Relaxed structures: C2/m TaSb2(001) on Fm-3m TaN(100)

6 cells of TaSb2(001) on 12 of TaN(100), with [010] along [01-5]; the film is strained by +4.1% and −1.6% in the plane and −0.9% along its normal. The learned potential PET-MAD placed the film on the substrate, for up to three pairs of terminations. DFT then relaxed up to 6 Å on each side of the interface, with the rest of the substrate held and the rest of the film rigid, and the same atoms of each slab alone.

The interface (72 N, 48 Sb and 96 Ta atoms), relaxed in r2SCAN+rVV10:
216
Lattice="6.2063 9.3095 0 -6.2063 9.3095 0 0 0 40.32" pbc="T T F"
N -0.277 3.003 7.165
N -3.381 6.106 7.165
N -0.277 6.106 7.165
N 2.826 6.106 7.165
N -3.381 9.209 7.165
N -0.277 9.209 7.165
N 2.826 9.209 7.165
N 5.929 9.209 7.165
N -3.381 12.312 7.165
N -0.277 12.312 7.165
N 2.826 12.312 7.165
N -0.277 15.415 7.165
Ta -1.831 4.551 7.526
Ta 1.272 4.551 7.526
Ta -4.934 7.654 7.526
Ta -1.831 7.654 7.526
Ta 1.272 7.654 7.526
Ta 4.376 7.654 7.526
Ta -4.934 10.757 7.526
Ta -1.831 10.757 7.526
Ta 1.272 10.757 7.526
Ta 4.376 10.757 7.526
Ta -1.831 13.86 7.526
Ta 1.272 13.86 7.526
Ta -0.238 3.025 9.452
Ta -3.341 6.128 9.452
Ta -0.238 6.128 9.452
Ta 2.865 6.128 9.452
Ta -3.341 9.231 9.452
Ta -0.238 9.231 9.452
Ta 2.865 9.231 9.452
Ta 5.969 9.231 9.452
Ta -3.341 12.334 9.452
Ta -0.238 12.334 9.452
Ta 2.865 12.334 9.452
Ta -0.238 15.437 9.452
N -1.789 4.579 9.703
N 1.314 4.58 9.703
N -4.892 7.683 9.703
N -1.789 7.683 9.703
N 1.314 7.683 9.703
N 4.418 7.683 9.703
N -4.892 10.786 9.703
N -1.789 10.786 9.703
N 1.314 10.786 9.703
N 4.418 10.786 9.703
N -1.789 13.889 9.703
N 1.314 13.889 9.703
N -0.301 3.011 11.707
N -3.404 6.114 11.707
N -0.301 6.114 11.707
N 2.802 6.114 11.707
N -3.404 9.217 11.707
N -0.301 9.217 11.707
N 2.802 9.217 11.707
N 5.905 9.217 11.707
N -3.404 12.32 11.707
N -0.301 12.32 11.707
N 2.802 12.32 11.707
N -0.301 15.423 11.707
Ta -1.844 4.565 11.918
Ta 1.259 4.565 11.918
Ta -4.947 7.668 11.918
Ta -1.844 7.668 11.918
Ta 1.259 7.668 11.918
Ta 4.362 7.668 11.918
Ta -4.947 10.771 11.918
Ta -1.844 10.771 11.918
Ta 1.259 10.771 11.918
Ta 4.362 10.771 11.918
Ta -1.844 13.874 11.918
Ta 1.259 13.874 11.918
Ta -0.03 0.148 13.906
Ta -0.042 3.247 13.892
Ta -3.142 6.366 13.895
Ta -0.036 6.402 13.897
Ta 3.099 6.359 13.886
Ta 0.041 9.435 13.893
Ta -3.173 9.468 13.888
Ta 3.086 9.478 13.904
Ta -0.012 12.546 13.885
Ta 3.091 12.541 13.908
Ta -3.121 12.565 13.887
Ta -0.024 15.677 13.886
N 1.509 4.819 14.105
N -1.561 10.971 14.059
N -1.586 4.814 14.194
N -4.693 7.906 14.203
N -1.599 7.941 14.167
N 4.618 7.909 14.238
N -4.7 11.019 14.243
N -1.565 14.106 14.206
N 1.52 14.11 14.157
N 1.551 7.892 14.255
N 1.524 11 14.273
N 4.631 10.99 14.262
N 3.023 12.514 16.148
N -3.135 12.566 16.132
N -0.126 3.228 16.171
N -3.251 6.253 16.157
N -0.033 6.296 16.19
N 2.974 6.277 16.16
N -3.182 9.445 16.157
N -0.072 9.395 16.181
N 6.142 9.385 16.213
N 3.053 9.453 16.213
Ta -1.666 10.973 16.218
N -0.159 12.48 16.157
N -0.029 15.693 16.164
Ta 1.445 4.653 16.28
Ta -1.644 7.77 16.35
Ta 1.375 13.968 16.336
Ta -1.639 4.802 16.378
Ta -4.67 7.881 16.428
Ta -4.758 10.988 16.425
Ta -1.626 14.166 16.391
Ta 4.563 7.825 16.462
Ta 1.539 7.898 16.458
Ta 1.473 10.97 16.505
Ta 4.58 10.988 16.494
N 1.512 4.79 18.338
N -1.673 10.961 18.282
Ta 3.046 6.438 18.396
Ta -3.087 6.509 18.439
Ta 0.139 6.555 18.4
Ta -3.086 9.216 18.407
Ta -3.309 12.371 18.364
Ta 3.14 12.902 18.393
Ta -0.124 15.294 18.372
Ta -0.112 0.267 18.462
Ta 0.004 3.097 18.462
N -1.372 4.928 18.525
N -1.416 8.01 18.514
Ta 3.187 9.448 18.501
Ta -0.004 9.673 18.461
Ta 0.016 12.488 18.486
N 1.595 14.188 18.506
N -4.929 7.798 18.559
N -1.76 13.948 18.605
N 4.782 7.79 18.725
N 1.597 8.056 18.834
N -4.635 10.834 18.756
N 4.488 11.124 18.834
N 1.743 11.153 18.834
Ta 0.143 17.014 20.522
Ta -1.249 5.186 20.607
Ta 3.082 11.604 20.713
Ta -1.929 13.355 20.674
Ta 1.123 8.612 20.843
Ta -4.255 10.234 20.806
Sb 1.763 5.751 21.201
Sb -1.33 10.497 21.171
Sb -3.348 7.362 21.259
Sb 0.829 13.457 21.32
Sb -0.275 2.69 21.41
Sb 3.938 8.912 21.419
Sb -0.579 7.437 22.794
Sb -1.549 15.305 22.762
Sb -2.648 4.367 22.936
Sb 1.454 10.6 22.9
Sb -3.614 12.197 22.853
Sb -5.681 9.072 23.026
Ta 0.175 4.682 23.405
Ta 2.265 7.758 23.396
Ta -2.876 9.345 23.385
Ta 4.308 10.88 23.444
Ta -0.846 12.425 23.418
Ta 1.23 15.538 23.365
Sb -0.102 2.603 25.381
Sb 1.967 5.707 25.381
Sb -3.205 7.258 25.381
Sb 4.036 8.81 25.381
Sb -1.136 10.361 25.381
Sb 0.932 13.464 25.381
Sb -1.035 5.571 25.88
Sb 1.034 8.674 25.88
Sb -4.138 10.226 25.88
Sb 3.103 11.777 25.88
Sb -2.069 13.329 25.88
Sb 0 16.432 25.88
Ta -1.327 3.504 27.846
Ta 0.742 6.607 27.846
Ta -4.43 8.159 27.846
Ta 2.811 9.71 27.846
Ta -2.361 11.262 27.846
Ta -0.292 14.365 27.846
Sb 1.494 3.701 28.408
Sb 3.562 6.804 28.408
Sb -1.609 8.356 28.408
Sb 5.631 9.908 28.408
Sb 0.459 11.459 28.408
Sb 2.528 14.562 28.408
Sb -0.854 5.442 30.025
Sb 1.215 8.545 30.025
Sb -3.957 10.097 30.025
Sb 3.283 11.648 30.025
Sb -1.889 13.2 30.025
Sb 0.18 16.303 30.025
Ta -0.099 2.57 30.527
Ta 1.97 5.673 30.527
Ta -3.202 7.225 30.527
Ta 4.039 8.777 30.527
Ta -1.133 10.328 30.527
Ta 0.935 13.431 30.527
Sb 1.737 3.586 32.548
Sb 3.805 6.689 32.548
Sb -1.367 8.24 32.548
Sb 5.874 9.792 32.548
Sb 0.702 11.344 32.548
Sb 2.771 14.447 32.548
Sb -1.072 3.25 33.182
Sb 0.997 6.354 33.182
Sb -4.175 7.905 33.182
Sb 3.066 9.457 33.182
Sb -2.106 11.008 33.182
Sb -0.037 14.112 33.182

The slab of Fm-3m TaN(100) alone (72 N and 72 Ta atoms), relaxed in r2SCAN+rVV10:
144
Lattice="6.2063 9.3095 0 -6.2063 9.3095 0 0 0 25.6" pbc="T T F"
N -0.277 3.003 7.029
N -3.381 6.106 7.029
N -0.277 6.106 7.029
N 2.826 6.106 7.029
N -3.381 9.209 7.029
N -0.277 9.209 7.029
N 2.826 9.209 7.029
N 5.929 9.209 7.029
N -3.381 12.312 7.029
N -0.277 12.312 7.029
N 2.826 12.312 7.029
N -0.277 15.415 7.029
Ta -1.831 4.551 7.391
Ta 1.272 4.551 7.391
Ta -4.934 7.654 7.391
Ta -1.831 7.654 7.391
Ta 1.272 7.654 7.391
Ta 4.376 7.654 7.391
Ta -4.934 10.757 7.391
Ta -1.831 10.757 7.391
Ta 1.272 10.757 7.391
Ta 4.376 10.757 7.391
Ta -1.831 13.86 7.391
Ta 1.272 13.86 7.391
Ta -0.238 3.025 9.316
Ta -3.341 6.128 9.316
Ta -0.238 6.128 9.316
Ta 2.865 6.128 9.316
Ta -3.341 9.231 9.316
Ta -0.238 9.231 9.316
Ta 2.865 9.231 9.316
Ta 5.969 9.231 9.316
Ta -3.341 12.334 9.316
Ta -0.238 12.334 9.316
Ta 2.865 12.334 9.316
Ta -0.238 15.437 9.316
N -1.789 4.579 9.567
N 1.314 4.58 9.567
N -4.892 7.683 9.567
N -1.789 7.683 9.567
N 1.314 7.683 9.567
N 4.418 7.683 9.567
N -4.892 10.786 9.567
N -1.789 10.786 9.567
N 1.314 10.786 9.567
N 4.418 10.786 9.567
N -1.789 13.889 9.567
N 1.314 13.889 9.567
N -0.301 3.011 11.571
N -3.404 6.114 11.571
N -0.301 6.114 11.571
N 2.802 6.114 11.571
N -3.404 9.217 11.571
N -0.301 9.217 11.571
N 2.802 9.217 11.571
N 5.905 9.217 11.571
N -3.404 12.32 11.571
N -0.301 12.32 11.571
N 2.802 12.32 11.571
N -0.301 15.423 11.571
Ta -1.844 4.565 11.782
Ta 1.259 4.565 11.782
Ta -4.947 7.668 11.782
Ta -1.844 7.668 11.782
Ta 1.259 7.668 11.782
Ta 4.362 7.668 11.782
Ta -4.947 10.771 11.782
Ta -1.844 10.771 11.782
Ta 1.259 10.771 11.782
Ta 4.362 10.771 11.782
Ta -1.844 13.874 11.782
Ta 1.259 13.874 11.782
Ta 0.057 3.166 13.743
Ta -3.044 6.276 13.739
Ta 0.048 6.274 13.743
Ta 3.162 6.276 13.739
Ta -6.146 9.378 13.744
Ta -3.054 9.377 13.744
Ta 0.061 9.378 13.744
Ta 3.152 9.377 13.744
Ta -3.05 12.474 13.741
Ta 0.057 12.475 13.742
Ta 3.157 12.475 13.741
Ta 0.048 15.583 13.743
N -1.51 4.713 14.062
N 1.594 4.719 14.06
N -4.614 7.818 14.068
N -1.513 7.826 14.07
N 1.592 7.818 14.068
N 4.694 7.826 14.069
N -4.615 10.924 14.079
N -1.512 10.919 14.074
N 1.591 10.924 14.078
N 4.694 10.919 14.074
N -1.511 14.022 14.062
N 1.594 14.028 14.06
N -0.048 3.135 16.028
N -3.15 6.228 16.012
N -0.051 6.215 16.019
N 3.056 6.228 16.012
N -3.146 9.331 16.048
N -0.04 9.329 16.038
N 3.061 9.331 16.047
N 6.167 9.329 16.038
N -3.155 12.43 16.021
N -0.048 12.445 16.028
N 3.052 12.431 16.021
N -0.051 15.525 16.019
Ta 1.513 4.682 16.249
Ta 1.512 13.992 16.248
Ta -1.611 4.679 16.25
Ta -4.691 7.773 16.257
Ta -1.583 7.776 16.256
Ta 1.515 7.773 16.257
Ta 4.623 7.776 16.256
Ta -4.693 10.889 16.263
Ta -1.582 10.89 16.26
Ta 1.514 10.889 16.263
Ta 4.624 10.89 16.26
Ta -1.611 13.989 16.25
Ta 0.119 3.166 18.184
Ta -2.985 6.314 18.176
Ta 0.118 6.325 18.177
Ta 3.22 6.314 18.176
Ta -6.108 9.412 18.196
Ta -2.993 9.413 18.201
Ta 0.098 9.411 18.196
Ta 3.213 9.413 18.2
Ta -2.989 12.486 18.181
Ta 0.119 12.475 18.184
Ta 3.218 12.486 18.181
Ta 0.118 15.634 18.177
N -1.447 4.739 18.554
N 1.649 4.736 18.562
N -4.549 7.849 18.59
N -1.45 7.844 18.598
N 1.657 7.849 18.59
N 4.756 7.844 18.597
N -4.55 10.945 18.612
N -1.451 10.949 18.616
N 1.656 10.945 18.611
N 4.755 10.95 18.616
N -1.447 14.048 18.554
N 1.649 14.046 18.56

The strained slab of C2/m TaSb2(001) alone (48 Sb and 24 Ta atoms), relaxed in r2SCAN+rVV10:
72
Lattice="6.2063 9.3095 0 -6.2063 9.3095 0 0 0 25.6" pbc="T T F"
Sb -0.3 2.325 6.638
Sb 1.769 5.427 6.638
Sb -3.403 6.979 6.639
Sb 3.837 8.53 6.639
Sb -1.334 10.082 6.639
Sb 0.735 13.185 6.638
Ta -1.001 5.101 6.738
Ta 1.068 8.204 6.738
Ta -4.104 9.756 6.738
Ta 3.137 11.308 6.738
Ta -2.035 12.859 6.738
Ta 0.033 15.962 6.738
Sb -0.707 7.168 8.615
Sb 1.361 10.271 8.614
Sb -3.81 11.823 8.615
Sb 3.43 13.374 8.615
Sb -1.742 14.926 8.615
Sb 0.327 18.029 8.614
Ta 0.076 4.331 9.057
Ta 2.145 7.434 9.057
Ta -3.027 8.985 9.057
Ta 4.214 10.537 9.057
Ta -0.958 12.088 9.057
Ta 1.111 15.193 9.056
Sb -0.213 2.252 11.084
Sb 1.856 5.356 11.084
Sb -3.316 6.907 11.084
Sb 3.924 8.459 11.084
Sb -1.248 10.01 11.084
Sb 0.821 13.114 11.084
Sb -1.146 5.22 11.582
Sb 0.923 8.323 11.582
Sb -4.249 9.875 11.582
Sb 2.992 11.426 11.582
Sb -2.18 12.978 11.582
Sb -0.111 16.081 11.582
Ta -1.438 3.153 13.548
Ta 0.631 6.256 13.548
Ta -4.541 7.808 13.548
Ta 2.7 9.359 13.548
Ta -2.472 10.911 13.548
Ta -0.403 14.014 13.548
Sb 1.382 3.35 14.11
Sb 3.451 6.453 14.11
Sb -1.721 8.005 14.11
Sb 5.52 9.556 14.11
Sb 0.348 11.108 14.11
Sb 2.417 14.211 14.11
Sb -0.965 5.091 15.728
Sb 1.103 8.194 15.728
Sb -4.069 9.746 15.728
Sb 3.172 11.297 15.728
Sb -2 12.849 15.728
Sb 0.069 15.952 15.728
Ta -0.21 2.219 16.229
Ta 1.859 5.322 16.229
Ta -3.313 6.874 16.229
Ta 3.927 8.425 16.229
Ta -1.244 9.977 16.229
Ta 0.824 13.08 16.229
Sb 1.625 3.235 18.25
Sb 3.694 6.338 18.25
Sb -1.478 7.889 18.25
Sb 5.763 9.441 18.25
Sb 0.591 10.992 18.25
Sb 2.66 14.096 18.25
Sb -1.183 2.899 18.885
Sb 0.886 6.003 18.885
Sb -4.286 7.554 18.885
Sb 2.954 9.106 18.885
Sb -2.217 10.657 18.885
Sb -0.149 13.761 18.885

The interface (72 N, 48 Sb and 96 Ta atoms), relaxed in r2SCAN+rVV10:
216
Lattice="6.2063 9.3095 0 -6.2063 9.3095 0 0 0 40.96" pbc="T T F"
N -0.277 3.003 6.708
N -3.381 6.106 6.708
N -0.277 6.106 6.708
N 2.826 6.106 6.708
N -3.381 9.209 6.708
N -0.277 9.209 6.708
N 2.826 9.209 6.708
N 5.929 9.209 6.708
N -3.381 12.312 6.708
N -0.277 12.312 6.708
N 2.826 12.312 6.708
N -0.277 15.415 6.708
Ta -1.831 4.551 7.069
Ta 1.272 4.551 7.069
Ta -4.934 7.654 7.069
Ta -1.831 7.654 7.069
Ta 1.272 7.654 7.069
Ta 4.376 7.654 7.069
Ta -4.934 10.757 7.069
Ta -1.831 10.757 7.069
Ta 1.272 10.757 7.069
Ta 4.376 10.757 7.069
Ta -1.831 13.86 7.069
Ta 1.272 13.86 7.069
Ta -0.238 3.025 8.995
Ta -3.341 6.128 8.995
Ta -0.238 6.128 8.995
Ta 2.865 6.128 8.995
Ta -3.341 9.231 8.995
Ta -0.238 9.231 8.995
Ta 2.865 9.231 8.995
Ta 5.969 9.231 8.995
Ta -3.341 12.334 8.995
Ta -0.238 12.334 8.995
Ta 2.865 12.334 8.995
Ta -0.238 15.437 8.995
N -1.789 4.579 9.246
N 1.314 4.58 9.246
N -4.892 7.683 9.246
N -1.789 7.683 9.246
N 1.314 7.683 9.246
N 4.418 7.683 9.246
N -4.892 10.786 9.246
N -1.789 10.786 9.246
N 1.314 10.786 9.246
N 4.418 10.786 9.246
N -1.789 13.889 9.246
N 1.314 13.889 9.246
N -0.301 3.011 11.25
N -3.404 6.114 11.25
N -0.301 6.114 11.25
N 2.802 6.114 11.25
N -3.404 9.217 11.25
N -0.301 9.217 11.25
N 2.802 9.217 11.25
N 5.905 9.217 11.25
N -3.404 12.32 11.25
N -0.301 12.32 11.25
N 2.802 12.32 11.25
N -0.301 15.423 11.25
Ta -1.844 4.565 11.461
Ta 1.259 4.565 11.461
Ta -4.947 7.668 11.461
Ta -1.844 7.668 11.461
Ta 1.259 7.668 11.461
Ta 4.362 7.668 11.461
Ta -4.947 10.771 11.461
Ta -1.844 10.771 11.461
Ta 1.259 10.771 11.461
Ta 4.362 10.771 11.461
Ta -1.844 13.874 11.461
Ta 1.259 13.874 11.461
Ta -0.065 0.186 13.445
Ta -0.049 3.294 13.433
Ta -3.142 6.385 13.436
Ta -0.027 6.38 13.43
Ta 3.055 6.38 13.436
Ta -3.132 9.501 13.438
Ta -0.037 9.481 13.449
Ta 3.07 9.504 13.439
Ta -3.149 12.589 13.449
Ta -0.059 12.613 13.43
Ta 3.065 12.584 13.447
Ta -0.032 15.688 13.436
N -1.596 4.835 13.739
N -4.701 7.941 13.675
N -1.584 7.92 13.72
N 1.515 7.934 13.714
N 4.6 7.92 13.723
N -4.702 11.035 13.698
N -1.589 11.037 13.712
N 1.501 11.04 13.706
N 4.607 11.044 13.736
N -1.6 14.148 13.724
N 1.508 14.132 13.724
N 1.497 4.82 13.759
N -0.187 3.225 15.699
N -3.219 6.262 15.695
N 2.991 6.26 15.711
N -0.024 9.345 15.748
N 6.166 9.3 15.661
N 2.969 9.535 15.714
N -3.204 9.598 15.704
N -3.168 12.49 15.724
N -0.203 12.595 15.652
N -0.095 6.362 15.809
N 3.055 12.471 15.764
N -0.04 15.687 15.785
Ta -4.542 7.924 15.882
Ta -1.768 7.922 15.903
Ta 1.613 7.871 15.918
Ta 4.501 7.89 15.926
Ta -1.553 10.944 15.938
Ta -4.859 10.994 15.914
Ta 1.339 11.088 15.925
Ta 1.415 13.983 15.936
Ta 1.444 4.695 15.984
Ta -1.69 4.786 15.963
Ta 4.639 10.836 15.951
Ta -1.684 14.123 15.962
Ta 0.011 0.284 17.943
Ta -0.04 3.32 17.888
Ta -0.026 6.363 17.9
Ta 3.046 12.674 17.932
Ta -0.091 15.635 17.894
Ta -3.182 6.215 17.988
Ta 3.084 6.459 18.019
N -4.692 7.904 17.984
Ta 3.051 9.23 18.02
Ta -2.95 9.464 18.022
Ta -0.223 9.519 17.98
N 1.558 10.927 18.018
Ta -0.012 12.554 18.01
Ta -3.217 12.682 18.015
N -1.592 7.758 18.072
N 1.357 7.934 18.103
N 4.782 7.921 18.135
N -4.617 11.057 18.067
N 4.528 11.056 18.087
N -1.651 11.194 18.109
N -1.506 4.813 18.239
N 1.481 4.912 18.244
N -1.598 14.149 18.199
N 1.417 14.134 18.16
Sb -3.347 5.921 20.746
Sb 3.186 7.942 20.731
Sb -1.815 9.28 20.704
Sb 0.031 0.794 20.751
Sb 2.424 3.86 20.808
Sb 0.373 12.373 20.761
Ta 3.042 5.875 22.621
Ta -0.123 10.372 22.614
Ta 0.862 2.579 22.72
Ta -2.104 7.324 22.714
Ta 4.996 8.717 22.747
Ta 1.962 13.466 22.66
Sb -1.384 4.393 23.094
Sb 0.669 7.524 23.133
Sb -4.484 8.999 23.132
Sb 2.725 10.61 23.133
Sb -0.357 15.263 23.145
Sb -2.37 12.123 23.154
Sb 1.411 4.605 24.724
Sb -0.71 1.434 24.797
Sb -3.767 6.122 24.771
Sb -1.689 9.255 24.798
Sb 0.375 12.307 24.78
Sb 3.456 7.659 24.868
Ta -4.091 11.053 25.213
Ta -0.949 6.374 25.299
Ta 1.135 9.476 25.292
Ta 3.191 12.574 25.29
Ta -1.988 14.161 25.252
Ta 0.07 17.218 25.298
Sb -1.247 4.305 27.264
Sb 0.822 7.409 27.264
Sb -4.35 8.96 27.264
Sb 2.891 10.512 27.264
Sb -2.281 12.063 27.264
Sb -0.212 15.167 27.264
Sb 0.924 2.618 27.763
Sb 2.993 5.721 27.763
Sb -2.179 7.273 27.763
Sb 5.061 8.825 27.763
Sb -0.111 10.376 27.763
Sb 1.958 13.479 27.763
Ta -2.475 5.207 29.743
Ta -0.406 8.31 29.743
Ta -5.578 9.862 29.743
Ta 1.662 11.414 29.743
Ta -3.509 12.965 29.743
Ta -1.441 16.068 29.743
Sb 0.374 5.445 30.179
Sb 2.443 8.548 30.179
Sb -2.729 10.1 30.179
Sb 4.511 11.651 30.179
Sb -0.66 13.203 30.179
Sb 1.408 16.306 30.179
Sb 1.021 2.538 31.969
Sb 3.09 5.641 31.969
Sb -2.082 7.192 31.969
Sb 5.159 8.744 31.969
Sb -0.013 10.296 31.969
Sb 2.056 13.399 31.969
Ta -1.244 4.309 32.236
Ta 0.825 7.412 32.236
Ta -4.347 8.964 32.236
Ta 2.894 10.515 32.236
Ta -2.278 12.067 32.236
Ta -0.209 15.17 32.236
Sb -0.539 6.062 34.255
Sb 1.529 9.165 34.255
Sb -3.643 10.716 34.255
Sb 3.598 12.268 34.255
Sb -1.574 13.82 34.255
Sb 0.495 16.923 34.255

The strained slab of C2/m TaSb2(001) alone (48 Sb and 24 Ta atoms), relaxed in r2SCAN+rVV10:
72
Lattice="6.2063 9.3095 0 -6.2063 9.3095 0 0 0 26.88" pbc="T T F"
Sb 2.023 3.548 6.701
Sb -1.08 8.203 6.701
Sb 5.982 9.527 6.7
Sb 2.879 14.182 6.7
Sb 2.646 7.446 6.775
Sb -0.458 12.1 6.775
Ta 0.558 2.118 8.626
Ta 2.632 5.395 8.64
Ta -2.545 6.773 8.626
Ta 4.553 8.261 8.65
Ta -0.471 10.05 8.64
Ta 1.449 12.916 8.65
Sb -1.756 3.878 8.985
Sb 0.312 7.061 9.049
Sb -4.859 8.533 8.985
Sb -2.791 11.716 9.049
Sb 2.319 10.155 9.076
Sb -0.784 14.81 9.076
Sb 0.973 4.134 10.692
Sb -2.13 8.789 10.692
Sb 5.091 10.295 10.698
Sb 1.988 14.949 10.698
Sb 3.048 7.216 10.835
Sb -0.055 11.871 10.835
Ta -1.423 5.939 11.138
Ta -4.526 10.594 11.138
Ta 0.7 9.063 11.215
Ta 2.767 12.131 11.194
Ta -2.403 13.718 11.215
Ta -0.336 16.786 11.194
Sb -1.669 3.853 13.187
Sb 0.4 6.956 13.187
Sb -4.772 8.507 13.187
Sb 2.469 10.059 13.187
Sb -2.703 11.611 13.187
Sb -0.634 14.714 13.187
Sb 0.502 2.165 13.686
Sb 2.571 5.269 13.686
Sb -2.601 6.82 13.686
Sb 4.639 8.372 13.686
Sb -0.533 9.923 13.686
Sb 1.536 13.026 13.686
Ta -2.897 4.754 15.667
Ta -0.828 7.858 15.667
Ta -6 9.409 15.667
Ta 1.24 10.961 15.667
Ta -3.931 12.512 15.667
Ta -1.863 15.616 15.667
Sb -0.048 4.992 16.102
Sb 2.021 8.095 16.102
Sb -3.151 9.647 16.102
Sb 4.089 11.198 16.102
Sb -1.082 12.75 16.102
Sb 0.986 15.853 16.102
Sb 0.599 2.085 17.892
Sb 2.668 5.188 17.892
Sb -2.504 6.74 17.892
Sb 4.737 8.291 17.892
Sb -0.435 9.843 17.892
Sb 1.634 12.946 17.892
Ta -1.666 3.856 18.159
Ta 0.403 6.96 18.159
Ta -4.769 8.511 18.159
Ta 2.472 10.063 18.159
Ta -2.7 11.614 18.159
Ta -0.631 14.717 18.159
Sb -0.961 5.609 20.178
Sb 1.107 8.712 20.178
Sb -4.065 10.264 20.178
Sb 3.176 11.815 20.178
Sb -1.996 13.367 20.178
Sb 0.073 16.47 20.178
